Relaxed structures from a DFT study of the Pd3Si-terminated Fe2P-type Pd2Si(0001) / 4 atomic planes of hcp Ru(0001) / Pd3Si-terminated Fe2P-type Pd2Si(0001) junction

They can include metastable forms and reference structures, such as a clean host or a free molecule. Learned potentials proposed many of the starting structures, and made any amorphous part.

The stack (Pd134Ru76Si64), relaxed in r2SCAN under constraints:
274
Lattice="11.4019 0 0 -5.701 9.8744 0 0 0 46" pbc="T T F"
Si 3.765 0.675 6.5
Pd 9.466 1.387 6.5
Pd 1.531 1.965 6.5
Pd 5.999 1.965 6.5
Si -1.936 3.967 6.5
Pd 3.765 4.679 6.5
Pd 0.298 5.256 6.5
Pd 7.232 5.256 6.5
Si 3.765 7.258 6.5
Pd -1.936 7.97 6.5
Pd 1.531 8.548 6.5
Pd 5.999 8.548 6.5
Si -0.036 0.675 8.2
Si 7.566 0.675 8.2
Pd 3.765 2.433 8.2
Pd -0.414 3.088 8.2
Pd 7.944 3.088 8.2
Si 1.865 3.967 8.2
Si 5.665 3.967 8.2
Pd -1.936 5.724 8.2
Pd 2.243 6.379 8.2
Pd 5.287 6.379 8.2
Si -3.836 7.258 8.2
Si -0.036 7.258 8.2
Pd 3.765 9.016 8.2
Pd -3.458 9.671 8.2
Pd -0.414 9.671 8.2
Si 3.765 0.675 9.9
Pd 9.466 1.387 9.9
Pd 1.531 1.965 9.9
Pd 5.999 1.965 9.9
Si -1.936 3.967 9.9
Pd 3.765 4.679 9.9
Pd 0.298 5.256 9.9
Pd 7.232 5.256 9.9
Si 3.765 7.258 9.9
Pd -1.936 7.97 9.9
Pd 1.531 8.548 9.9
Pd 5.999 8.548 9.9
Si -0.029 0.675 11.529
Si 7.565 0.687 11.481
Si 1.862 3.967 11.507
Si 5.662 3.99 11.528
Si -0.034 7.243 11.501
Pd 3.784 2.414 11.576
Pd -0.435 3.139 11.628
Pd 7.943 3.099 11.585
Pd -1.944 5.718 11.601
Pd 2.256 6.381 11.588
Pd 5.267 6.405 11.616
Si -3.842 7.24 11.566
Pd 3.717 9.01 11.631
Pd -3.42 9.621 11.628
Pd -0.392 9.658 11.602
Pd 1.546 1.968 13.166
Pd 3.738 4.677 13.237
Si 3.834 0.624 13.322
Pd 9.454 1.435 13.265
Pd 5.978 1.967 13.255
Pd 7.235 5.261 13.271
Pd 0.25 5.427 13.345
Pd 5.941 8.594 13.277
Si -2.011 3.989 13.361
Si 3.739 7.273 13.383
Pd -1.78 7.93 13.381
Pd 1.458 8.378 13.386
Si 7.559 0.671 14.557
Si 0 0.727 14.76
Si 1.856 3.914 14.756
Pd 3.728 2.402 14.892
Pd -0.363 3.115 14.85
Si 5.535 3.991 14.864
Pd 5.341 6.397 14.919
Si -3.83 7.333 14.914
Pd -3.472 9.683 14.864
Si -0.049 7.165 15.048
Pd 7.763 3.086 15.088
Pd -2.028 5.649 15.098
Pd 2.356 6.254 15.099
Pd 3.759 9.164 15.055
Pd -0.317 9.68 15.138
Pd 0.302 5.182 16.697
Pd -1.863 7.836 16.828
Pd 7.827 0.767 16.926
Pd 5.496 2.197 16.938
Pd 0.514 1.512 16.989
Pd 7.25 6.045 16.994
Pd 1.214 7.946 16.966
Pd 2.453 3.414 17.064
Pd 4.8 4.777 17.098
Pd -4.749 8.704 17.077
Pd 3.172 0.706 17.198
Pd 9.639 2.978 17.165
Pd 4.201 7.481 17.161
Si 10.071 0.015 17.466
Si 7.311 3.633 17.51
Si -1.912 5.374 17.561
Si 2.52 5.81 17.565
Si -0.311 9.679 17.573
Ru 0.12 0.28 19.441
Ru 9.076 1.341 19.438
Ru -0.205 2.886 19.449
Ru -2.935 6.57 19.442
Ru 6.073 7.517 19.443
Ru -3.222 9.105 19.428
Ru 4.556 0.852 19.525
Ru 2.182 1.854 19.465
Ru 6.683 2.32 19.478
Ru 4.277 3.391 19.454
Ru 8.8 3.909 19.527
Ru 1.842 4.412 19.496
Ru 6.36 4.962 19.452
Ru -0.481 5.485 19.501
Ru 4.009 6.01 19.511
Ru 1.567 7.05 19.533
Ru -0.806 8.048 19.464
Ru 3.663 8.585 19.528
Ru 1.323 9.614 19.468
Ru 9.99 0.122 21.577
Ru 3.07 0.626 21.601
Ru 7.591 1.142 21.608
Ru 0.684 1.671 21.591
Ru 5.189 2.191 21.621
Ru 9.697 2.703 21.608
Ru 2.785 3.231 21.59
Ru 7.278 3.745 21.592
Ru 0.378 4.259 21.637
Ru 4.882 4.777 21.619
Ru -2.015 5.325 21.607
Ru 2.483 5.823 21.623
Ru 6.984 6.339 21.589
Ru 0.088 6.867 21.64
Ru 4.585 7.385 21.623
Ru -2.308 7.913 21.575
Ru 2.171 8.422 21.635
Ru -4.715 8.929 21.564
Ru -0.212 9.46 21.602
Ru 2.19 1.848 23.74
Ru 6.097 7.56 23.741
Ru -3.221 9.116 23.738
Ru 0.085 0.284 23.753
Ru 4.583 0.783 23.771
Ru 9.088 1.331 23.759
Ru 6.692 2.361 23.786
Ru -0.218 2.877 23.787
Ru 4.273 3.404 23.77
Ru 8.781 3.916 23.754
Ru 1.883 4.437 23.786
Ru 6.379 4.966 23.768
Ru -0.502 5.481 23.776
Ru 3.98 5.986 23.8
Ru -2.921 6.522 23.775
Ru 1.582 7.053 23.814
Ru -0.825 8.069 23.803
Ru 3.683 8.597 23.753
Ru 1.285 9.644 23.79
Ru 4.606 7.397 25.847
Ru -4.7 8.932 25.846
Ru 9.962 0.097 25.867
Ru 3.049 0.623 25.878
Ru 7.611 1.147 25.927
Ru 0.725 1.695 25.879
Ru 5.168 2.199 25.851
Ru 9.694 2.717 25.925
Ru 2.77 3.224 25.927
Ru 7.287 3.789 25.897
Ru 0.386 4.254 25.911
Ru 4.893 4.767 25.938
Ru -1.988 5.256 25.85
Ru 2.446 5.828 25.938
Ru 6.946 6.369 25.909
Ru 0.088 6.877 25.949
Ru -2.327 7.934 25.912
Ru 2.196 8.466 25.932
Ru -0.197 9.412 25.94
Si 0.051 0.295 27.814
Si 4.478 0.735 27.819
Si -2.823 6.296 27.803
Si 6.648 2.489 27.863
Si 3.904 6.092 27.908
Pd 4.317 3.131 28.21
Pd -0.605 5.397 28.176
Pd 4.072 8.492 28.217
Pd 9.19 1.326 28.284
Pd 0.137 2.695 28.311
Pd 1.601 7.3 28.301
Pd 6.721 0.088 28.391
Pd 8.479 3.901 28.434
Pd 2.058 4.618 28.414
Pd 6.145 5.325 28.448
Pd -4.35 8.022 28.411
Pd -1.271 8.142 28.543
Pd 2.268 0.903 28.69
Pd -2.81 6.289 30.24
Pd 4.598 0.437 30.285
Pd 6.207 3.003 30.284
Pd 4.51 6.8 30.324
Si -3.081 8.796 30.335
Pd -5.488 9.706 30.283
Si 0.7 8.62 30.442
Si 8.434 2.095 30.512
Pd 2.933 2.972 30.53
Pd -1.161 3.683 30.481
Pd 0.351 6.265 30.512
Pd 2.928 9.565 30.456
Si 0.712 2.171 30.619
Si 2.578 5.356 30.651
Si 6.416 5.419 30.815
Pd 2.319 0.659 32.036
Si 4.583 2.096 32.018
Pd 6.811 7.58 31.995
Pd -1.333 8.026 31.996
Si 4.527 8.69 31.996
Pd 6.743 0.835 32.107
Pd 10.23 1.41 32.14
Pd 7.992 4.122 32.12
Pd 4.527 4.65 32.113
Si -1.263 5.459 32.054
Pd 2.324 7.376 32.104
Pd 1.015 4.105 32.215
Pd 3.005 2.947 33.75
Pd 4.551 6.949 33.746
Pd 4.515 0.366 33.775
Pd 6.028 2.987 33.796
Pd -1.22 3.67 33.804
Pd -2.738 6.303 33.773
Pd 0.289 6.333 33.751
Si 0.709 8.718 33.806
Pd -5.389 9.578 33.79
Pd 3.002 9.555 33.765
Si 0.705 2.117 33.874
Si 8.306 2.095 33.85
Si 2.597 5.409 33.85
Si 6.407 5.4 33.899
Si -3.097 8.717 33.874
Pd 2.27 0.827 35.478
Pd 6.738 0.827 35.478
Pd 10.205 1.405 35.478
Si 4.504 2.117 35.478
Pd 1.037 4.119 35.478
Pd 7.971 4.119 35.478
Pd 4.504 4.697 35.478
Si -1.197 5.409 35.478
Pd 2.27 7.41 35.478
Pd 6.738 7.41 35.478
Pd -1.197 7.988 35.478
Si 4.504 8.7 35.478
Pd 4.504 0.36 37.178
Si 0.703 2.117 37.178
Si 8.304 2.117 37.178
Pd 2.982 2.996 37.178
Pd 6.026 2.996 37.178
Pd -1.197 3.651 37.178
Si 2.603 5.409 37.178
Si 6.404 5.409 37.178
Pd -2.719 6.287 37.178
Pd 0.325 6.287 37.178
Pd 4.504 6.942 37.178
Si -3.098 8.7 37.178
Si 0.703 8.7 37.178
Pd -5.376 9.579 37.178
Pd 2.982 9.579 37.178
Pd 2.27 0.827 38.878
Pd 6.738 0.827 38.878
Pd 10.205 1.405 38.878
Si 4.504 2.117 38.878
Pd 1.037 4.119 38.878
Pd 7.971 4.119 38.878
Pd 4.504 4.697 38.878
Si -1.197 5.409 38.878
Pd 2.27 7.41 38.878
Pd 6.738 7.41 38.878
Pd -1.197 7.988 38.878
Si 4.504 8.7 38.878

The stack (Pd134Ru76Si64), relaxed in r2SCAN under constraints:
274
Lattice="11.4019 0 0 -5.701 9.8744 0 0 0 46" pbc="T T F"
Si 3.765 0.675 6.5
Pd 9.466 1.387 6.5
Pd 1.531 1.965 6.5
Pd 5.999 1.965 6.5
Si -1.936 3.967 6.5
Pd 3.765 4.679 6.5
Pd 0.298 5.256 6.5
Pd 7.232 5.256 6.5
Si 3.765 7.258 6.5
Pd -1.936 7.97 6.5
Pd 1.531 8.548 6.5
Pd 5.999 8.548 6.5
Si -0.036 0.675 8.2
Si 7.566 0.675 8.2
Pd 3.765 2.433 8.2
Pd -0.414 3.088 8.2
Pd 7.944 3.088 8.2
Si 1.865 3.967 8.2
Si 5.665 3.967 8.2
Pd -1.936 5.724 8.2
Pd 2.243 6.379 8.2
Pd 5.287 6.379 8.2
Si -3.836 7.258 8.2
Si -0.036 7.258 8.2
Pd 3.765 9.016 8.2
Pd -3.458 9.671 8.2
Pd -0.414 9.671 8.2
Si 3.765 0.675 9.9
Pd 9.466 1.387 9.9
Pd 1.531 1.965 9.9
Pd 5.999 1.965 9.9
Si -1.936 3.967 9.9
Pd 3.765 4.679 9.9
Pd 0.298 5.256 9.9
Pd 7.232 5.256 9.9
Si 3.765 7.258 9.9
Pd -1.936 7.97 9.9
Pd 1.531 8.548 9.9
Pd 5.999 8.548 9.9
Si -0.028 0.675 11.527
Si 7.565 0.687 11.478
Si 1.862 3.967 11.502
Si 5.663 3.989 11.529
Si -0.035 7.243 11.503
Pd 3.783 2.413 11.575
Pd -0.435 3.14 11.627
Pd 7.943 3.098 11.587
Pd -1.944 5.719 11.602
Pd 2.256 6.381 11.588
Pd 5.266 6.404 11.615
Si -3.843 7.239 11.568
Pd 3.718 9.011 11.634
Pd -3.42 9.621 11.629
Pd -0.392 9.659 11.604
Pd 1.544 1.968 13.165
Pd 3.735 4.676 13.237
Si 3.833 0.624 13.324
Pd 9.46 1.437 13.267
Pd 5.974 1.971 13.258
Pd 7.237 5.262 13.27
Pd 0.25 5.425 13.347
Pd 5.946 8.585 13.278
Si -2.007 3.991 13.362
Si 3.739 7.271 13.384
Pd -1.777 7.931 13.385
Pd 1.458 8.376 13.387
Si 7.56 0.671 14.551
Si 0.001 0.729 14.753
Si 1.856 3.916 14.753
Pd 3.724 2.402 14.894
Pd -0.361 3.117 14.859
Si 5.536 3.988 14.861
Pd 5.341 6.392 14.917
Si -3.833 7.334 14.925
Pd -3.474 9.685 14.866
Si -0.049 7.165 15.05
Pd 7.764 3.085 15.087
Pd -2.029 5.649 15.098
Pd 2.356 6.251 15.102
Pd 3.762 9.165 15.054
Pd -0.316 9.68 15.14
Pd 0.296 5.192 16.702
Pd -1.878 7.838 16.821
Pd 7.819 0.766 16.92
Pd 5.483 2.186 16.94
Pd 0.497 1.492 16.989
Pd 7.245 6.023 16.99
Pd 1.219 7.949 16.966
Pd 2.43 3.404 17.064
Pd 4.782 4.765 17.09
Pd -4.746 8.688 17.084
Pd 3.158 0.705 17.204
Pd 9.634 2.976 17.169
Pd 4.202 7.471 17.153
Si 10.058 0.001 17.466
Si 7.303 3.615 17.51
Si -1.917 5.374 17.564
Si 2.513 5.801 17.572
Si -0.325 9.667 17.575
Ru 9.066 1.328 19.43
Ru 4.262 3.381 19.447
Ru 6.341 4.949 19.437
Ru 6.058 7.506 19.449
Ru -3.237 9.097 19.429
Ru 0.106 0.269 19.453
Ru 4.539 0.844 19.525
Ru 2.167 1.84 19.478
Ru 6.666 2.306 19.471
Ru -0.221 2.874 19.458
Ru 8.787 3.899 19.527
Ru 1.826 4.402 19.503
Ru -0.496 5.475 19.507
Ru 3.998 6.003 19.502
Ru -2.952 6.558 19.451
Ru 1.55 7.036 19.532
Ru -0.82 8.039 19.456
Ru 3.649 8.572 19.521
Ru 1.316 9.604 19.468
Ru 9.973 0.107 21.577
Ru 3.053 0.615 21.612
Ru 7.583 1.137 21.602
Ru 0.668 1.657 21.592
Ru 5.17 2.185 21.62
Ru 9.679 2.694 21.614
Ru 2.769 3.215 21.593
Ru 7.255 3.741 21.582
Ru 0.363 4.256 21.646
Ru 4.864 4.769 21.617
Ru -2.027 5.311 21.599
Ru 2.468 5.81 21.629
Ru 6.961 6.33 21.587
Ru 0.073 6.85 21.644
Ru 4.573 7.377 21.621
Ru -2.323 7.909 21.573
Ru 2.163 8.408 21.626
Ru -4.725 8.921 21.58
Ru -0.227 9.453 21.591
Ru 8.756 3.915 23.749
Ru -2.923 6.504 23.735
Ru 0.079 0.277 23.775
Ru 4.579 0.788 23.77
Ru 9.072 1.305 23.776
Ru 2.165 1.835 23.763
Ru 6.674 2.353 23.758
Ru -0.23 2.861 23.771
Ru 4.265 3.389 23.767
Ru 1.881 4.432 23.794
Ru 6.363 4.96 23.773
Ru -0.526 5.469 23.803
Ru 3.964 6 23.8
Ru 1.57 7.019 23.804
Ru 6.073 7.555 23.758
Ru -0.835 8.071 23.774
Ru 3.671 8.589 23.773
Ru -3.233 9.098 23.775
Ru 1.279 9.629 23.759
Ru 7.27 3.74 25.844
Ru 9.99 0.078 25.879
Ru 3.055 0.63 25.899
Ru 7.539 1.148 25.899
Ru 0.678 1.673 25.945
Ru 5.187 2.225 25.881
Ru 9.648 2.739 25.851
Ru 2.771 3.204 25.905
Ru 0.381 4.217 25.907
Ru 4.819 4.756 25.91
Ru -2.044 5.282 25.877
Ru 7.002 6.383 25.886
Ru 4.574 7.408 25.917
Ru -2.316 7.863 25.894
Ru 2.154 8.406 25.883
Ru -4.763 8.925 25.925
Ru -0.176 9.445 25.89
Ru 2.478 5.811 25.96
Ru 0.065 6.892 25.955
Si 4.641 0.857 27.811
Si 9.137 1.303 27.822
Si 6.315 5.133 27.796
Si -0.422 5.405 27.923
Si -3.248 9.038 27.881
Pd -0.552 2.962 28.228
Pd 4.076 6.026 28.196
Pd -0.956 8.327 28.225
Pd 0.029 0.278 28.286
Pd 1.869 4.221 28.256
Pd 3.384 8.774 28.273
Pd 2.428 1.578 28.407
Pd -2.669 6.134 28.442
Pd 1.428 6.895 28.385
Pd 6.368 7.535 28.424
Pd 4.814 3.28 28.513
Pd 7.913 3.447 28.478
Pd 6.895 0.644 28.654
Pd 6.259 5.165 30.238
Pd 4.566 1.118 30.273
Pd 8.957 1.697 30.288
Si 6.553 2.632 30.318
Pd -1.082 4.639 30.32
Pd -2.772 8.431 30.314
Pd 0.523 1.853 30.493
Si 2.756 2.784 30.511
Pd 3.109 5.124 30.508
Pd 4.592 7.733 30.482
Pd 0.5 8.461 30.507
Si -5.002 9.323 30.518
Si 0.873 6.068 30.594
Si 2.724 9.238 30.593
Si -2.967 6.026 30.826
Pd 6.838 0.884 32.026
Si -1.089 2.745 31.997
Pd 4.824 3.393 31.998
Pd 8.033 3.844 31.982
Si -1.124 9.333 32.018
Pd 10.307 0.125 32.149
Pd 2.431 0.74 32.126
Pd 1.107 4.07 32.097
Si 4.707 5.957 32.053
Pd -1.059 6.777 32.114
Pd 6.839 7.316 32.128
Pd 2.405 7.29 32.196
Pd 3.157 5.081 33.748
Pd 4.644 1.183 33.782
Pd 8.834 1.847 33.788
Pd 0.44 1.87 33.759
Si 2.736 2.7 33.815
Pd -1.111 4.477 33.75
Pd 6.188 5.125 33.778
Pd 4.648 7.744 33.804
Pd -2.582 8.436 33.79
Pd 0.446 8.478 33.754
Si -4.869 9.325 33.848
Si 6.548 2.708 33.879
Si -2.96 6.027 33.898
Si 0.848 6.013 33.855
Si 2.738 9.305 33.864
Pd 10.342 0.142 35.479
Pd 2.407 0.719 35.479
Pd 6.875 0.719 35.479
Si -1.06 2.721 35.479
Pd 4.641 3.433 35.479
Pd 1.174 4.011 35.479
Pd 8.108 4.011 35.479
Si 4.641 6.013 35.479
Pd -1.06 6.724 35.479
Pd 2.407 7.302 35.479
Pd 6.875 7.302 35.479
Si -1.06 9.304 35.479
Pd 4.641 1.187 37.179
Pd 0.462 1.842 37.179
Pd 8.82 1.842 37.179
Si 2.741 2.721 37.179
Si 6.541 2.721 37.179
Pd -1.06 4.479 37.179
Pd 3.119 5.134 37.179
Pd 6.163 5.134 37.179
Si -2.96 6.013 37.179
Si 0.841 6.013 37.179
Pd 4.641 7.77 37.179
Pd -2.582 8.425 37.179
Pd 0.462 8.425 37.179
Si -4.86 9.304 37.179
Si 2.741 9.304 37.179
Pd 10.342 0.142 38.879
Pd 2.407 0.719 38.879
Pd 6.875 0.719 38.879
Si -1.06 2.721 38.879
Pd 4.641 3.433 38.879
Pd 1.174 4.011 38.879
Pd 8.108 4.011 38.879
Si 4.641 6.013 38.879
Pd -1.06 6.724 38.879
Pd 2.407 7.302 38.879
Pd 6.875 7.302 38.879
Si -1.06 9.304 38.879

The stack (Pd134Ru76Si64), relaxed in r2SCAN under constraints:
274
Lattice="11.4019 0 0 -5.701 9.8744 0 0 0 46" pbc="T T F"
Si 3.765 0.675 6.5
Pd 9.466 1.387 6.5
Pd 1.531 1.965 6.5
Pd 5.999 1.965 6.5
Si -1.936 3.967 6.5
Pd 3.765 4.679 6.5
Pd 0.298 5.256 6.5
Pd 7.232 5.256 6.5
Si 3.765 7.258 6.5
Pd -1.936 7.97 6.5
Pd 1.531 8.548 6.5
Pd 5.999 8.548 6.5
Si -0.036 0.675 8.2
Si 7.566 0.675 8.2
Pd 3.765 2.433 8.2
Pd -0.414 3.088 8.2
Pd 7.944 3.088 8.2
Si 1.865 3.967 8.2
Si 5.665 3.967 8.2
Pd -1.936 5.724 8.2
Pd 2.243 6.379 8.2
Pd 5.287 6.379 8.2
Si -3.836 7.258 8.2
Si -0.036 7.258 8.2
Pd 3.765 9.016 8.2
Pd -3.458 9.671 8.2
Pd -0.414 9.671 8.2
Si 3.765 0.675 9.9
Pd 9.466 1.387 9.9
Pd 1.531 1.965 9.9
Pd 5.999 1.965 9.9
Si -1.936 3.967 9.9
Pd 3.765 4.679 9.9
Pd 0.298 5.256 9.9
Pd 7.232 5.256 9.9
Si 3.765 7.258 9.9
Pd -1.936 7.97 9.9
Pd 1.531 8.548 9.9
Pd 5.999 8.548 9.9
Si -0.029 0.675 11.522
Si 7.565 0.688 11.483
Si 1.862 3.967 11.516
Si 5.657 3.986 11.533
Si -0.03 7.245 11.502
Pd 3.769 2.404 11.578
Pd -0.43 3.141 11.626
Pd 7.944 3.095 11.59
Pd -1.934 5.719 11.598
Pd 2.257 6.383 11.592
Pd 5.265 6.407 11.619
Si -3.842 7.236 11.564
Pd 3.715 9.013 11.628
Pd -3.421 9.617 11.63
Pd -0.391 9.661 11.605
Pd 1.521 1.944 13.188
Pd 3.734 4.661 13.229
Si 3.824 0.617 13.331
Pd 9.471 1.436 13.268
Pd 5.96 1.978 13.254
Pd 7.251 5.272 13.252
Pd 5.931 8.608 13.287
Si -2.001 3.992 13.364
Pd 0.26 5.417 13.356
Si 3.739 7.282 13.382
Pd -1.761 7.93 13.382
Pd 1.457 8.38 13.399
Si 7.559 0.687 14.557
Si -0.004 0.727 14.8
Si 1.845 3.901 14.782
Pd 3.709 2.397 14.898
Pd -0.378 3.122 14.881
Si 5.524 3.983 14.865
Pd 5.348 6.389 14.891
Si -3.826 7.317 14.874
Pd -3.471 9.656 14.884
Pd 7.756 3.089 15.066
Pd -2.021 5.655 15.107
Pd 2.385 6.232 15.09
Si -0.03 7.169 15.057
Pd 3.742 9.171 15.065
Pd -0.318 9.702 15.139
Pd 0.312 5.194 16.719
Pd 7.857 0.794 16.944
Pd 5.497 2.2 16.943
Pd -1.765 7.82 16.863
Pd 1.329 7.983 16.894
Pd 0.544 1.561 17.01
Pd 7.25 6.124 16.99
Pd 2.495 3.442 17.105
Pd 4.85 4.816 17.095
Pd -4.705 8.766 17.149
Pd 3.197 0.701 17.189
Pd 9.57 2.997 17.162
Pd 4.275 7.502 17.164
Si 10.106 0.067 17.461
Si 7.277 3.701 17.501
Si -1.938 5.396 17.571
Si 2.556 5.841 17.556
Si -0.268 9.671 17.583
Ru 1.592 0.482 19.443
Ru -0.821 1.552 19.434
Ru 5.498 6.212 19.447
Ru 6.124 1.049 19.487
Ru 3.691 2.074 19.469
Ru 8.204 2.528 19.486
Ru 1.271 3.072 19.506
Ru 5.757 3.593 19.455
Ru -1.06 4.109 19.502
Ru 3.405 4.616 19.498
Ru 7.876 5.171 19.497
Ru 0.955 5.685 19.478
Ru -1.395 6.759 19.498
Ru 3.062 7.276 19.535
Ru -3.809 7.746 19.497
Ru 0.687 8.271 19.525
Ru 5.198 8.758 19.496
Ru -1.769 9.293 19.465
Ru 2.782 9.819 19.508
Ru 9.998 0.135 21.594
Ru 3.083 0.667 21.576
Ru 7.601 1.167 21.638
Ru 0.683 1.69 21.605
Ru 5.188 2.219 21.605
Ru 9.696 2.733 21.626
Ru 2.781 3.251 21.606
Ru 7.291 3.771 21.599
Ru 0.398 4.293 21.627
Ru 4.89 4.822 21.612
Ru -2.001 5.326 21.612
Ru 2.485 5.847 21.609
Ru 6.988 6.37 21.619
Ru 0.084 6.896 21.634
Ru 4.591 7.406 21.619
Ru -2.314 7.921 21.625
Ru 2.175 8.456 21.621
Ru -4.706 8.975 21.593
Ru -0.222 9.498 21.604
Ru 5.783 3.6 23.746
Ru -1.723 9.318 23.746
Ru 1.584 0.499 23.769
Ru 6.089 0.998 23.766
Ru -0.816 1.515 23.789
Ru 3.687 2.039 23.753
Ru 8.193 2.572 23.763
Ru 1.294 3.089 23.802
Ru -1.108 4.107 23.807
Ru 3.39 4.637 23.793
Ru 7.89 5.169 23.804
Ru 0.975 5.679 23.776
Ru 5.499 6.193 23.78
Ru -1.413 6.719 23.786
Ru 3.088 7.244 23.766
Ru -3.809 7.756 23.768
Ru 0.682 8.28 23.798
Ru 5.184 8.799 23.782
Ru 2.79 9.823 23.78
Ru 5.174 2.228 25.846
Ru 9.967 0.141 25.933
Ru 3.124 0.663 25.882
Ru 7.619 1.192 25.877
Ru 0.67 1.748 25.936
Ru 9.678 2.694 25.936
Ru 2.795 3.227 25.927
Ru 7.267 3.765 25.854
Ru 0.385 4.285 25.941
Ru 4.928 4.794 25.916
Ru -1.979 5.331 25.928
Ru 2.457 5.903 25.862
Ru 6.981 6.392 25.943
Ru 0.083 6.905 25.915
Ru 4.585 7.37 25.914
Ru -2.302 7.935 25.919
Ru 2.182 8.444 25.931
Ru -4.697 8.965 25.851
Ru -0.26 9.461 25.893
Si 1.698 0.559 27.819
Si 6.134 0.982 27.814
Si 3.299 4.855 27.813
Si 7.984 5.064 27.919
Si 5.22 8.682 27.869
Pd 7.819 2.657 28.222
Pd 1.079 5.761 28.181
Pd -3.854 8.036 28.214
Pd -1.135 3.883 28.298
Pd 0.361 8.462 28.325
Pd 2.71 9.825 28.288
Pd -0.537 1.22 28.391
Pd 4.833 3.123 28.413
Pd -1.578 6.564 28.38
Pd 5.745 5.814 28.463
Pd 3.41 7.245 28.451
Pd 1.751 3.02 28.575
Pd 3.913 0.365 28.678
Pd 3.31 4.858 30.248
Pd 1.591 0.823 30.287
Pd 5.975 1.428 30.28
Si 3.573 2.34 30.335
Pd 7.383 4.337 30.332
Pd 5.682 8.134 30.297
Pd 8.957 1.567 30.464
Si -0.213 2.503 30.472
Pd 0.151 4.851 30.517
Pd 1.642 7.448 30.495
Pd -2.441 8.165 30.523
Si 3.453 9.036 30.519
Si -2.074 5.774 30.612
Si -0.225 8.964 30.634
Si 5.484 5.722 30.834
Pd 3.871 0.598 32.038
Si 7.358 2.445 32.002
Pd 1.851 3.103 32.001
Pd 5.081 3.553 32.002
Si -4.088 9.036 32.022
Pd 10.854 0.433 32.114
Pd -1.836 3.759 32.104
Si 1.752 5.669 32.062
Pd 7.385 6.484 32.117
Pd 3.894 7.02 32.129
Pd 1.653 9.726 32.146
Pd -0.543 7.007 32.217
Pd 1.675 0.891 33.783
Pd 5.875 1.554 33.799
Pd 8.886 1.577 33.771
Si -0.224 2.411 33.819
Pd 7.34 4.184 33.753
Pd 0.201 4.792 33.758
Pd 3.228 4.833 33.784
Pd 1.7 7.461 33.809
Pd 5.864 8.145 33.799
Pd -2.515 8.188 33.76
Si 3.585 2.416 33.884
Si -2.109 5.722 33.859
Si 5.486 5.734 33.905
Si -0.219 9.014 33.88
Si 3.582 9.035 33.857
Pd 3.918 0.43 35.487
Pd 10.852 0.43 35.487
Si 7.385 2.431 35.487
Pd 1.684 3.143 35.487
Pd -1.783 3.721 35.487
Pd 5.151 3.721 35.487
Si 1.684 5.723 35.487
Pd 7.385 6.435 35.487
Pd -0.55 7.013 35.487
Pd 3.918 7.013 35.487
Si -4.017 9.014 35.487
Pd 1.684 9.726 35.487
Pd 1.684 0.897 37.187
Pd 5.863 1.552 37.187
Pd 8.907 1.552 37.187
Si -0.216 2.431 37.187
Si 3.585 2.431 37.187
Pd 7.385 4.189 37.187
Pd 0.162 4.844 37.187
Pd 3.206 4.844 37.187
Si -2.116 5.723 37.187
Si 5.485 5.723 37.187
Pd 1.684 7.48 37.187
Pd -2.495 8.135 37.187
Pd 5.863 8.135 37.187
Si -0.216 9.014 37.187
Si 3.585 9.014 37.187
Pd 3.918 0.43 38.887
Pd 10.852 0.43 38.887
Si 7.385 2.431 38.887
Pd 1.684 3.143 38.887
Pd -1.783 3.721 38.887
Pd 5.151 3.721 38.887
Si 1.684 5.723 38.887
Pd 7.385 6.435 38.887
Pd -0.55 7.013 38.887
Pd 3.918 7.013 38.887
Si -4.017 9.014 38.887
Pd 1.684 9.726 38.887
